Relaxed structures from a DFT study of gaseous RuCl2(NH2); name: amidodichlororuthenium

They can include metastable forms and fragments. An ion may have rearranged or come apart. Learned potentials proposed many of the starting structures.

The neutral form of RuCl2(NH2) (2 Cl, 2 H, 1 N and 1 Ru atoms, doublet), relaxed in ωB97X-D3(BJ):
6
pbc="F F F"
Ru 0.653 -0.133 -0.341
Cl 1.261 -2.245 -0.566
Cl 1.8 1.624 -1.034
N -0.916 0.186 0.478
H -1.001 0.319 1.48
H -1.798 0.249 -0.017

The cation of RuCl2(NH2) (2 Cl, 2 H, 1 N and 1 Ru atoms, charge +1, triplet), relaxed in ωB97X-D3(BJ):
6
pbc="F F F"
Ru 0.654 -0.153 -0.43
Cl 1.053 -2.241 -0.634
Cl 1.628 1.612 -1.136
N -0.81 0.192 0.535
H -0.787 0.317 1.546
H -1.737 0.273 0.119

The anion of RuCl2(NH2) (2 Cl, 2 H, 1 N and 1 Ru atoms, charge -1, triplet), relaxed in ωB97X-D3(BJ):
6
pbc="F F F"
Ru 0.885 -0.157 -0.539
Cl 0.722 -2.488 -0.442
Cl 1.203 2.116 -0.992
N -0.564 0.134 0.636
H -1.034 1.027 0.571
H -1.212 -0.633 0.766
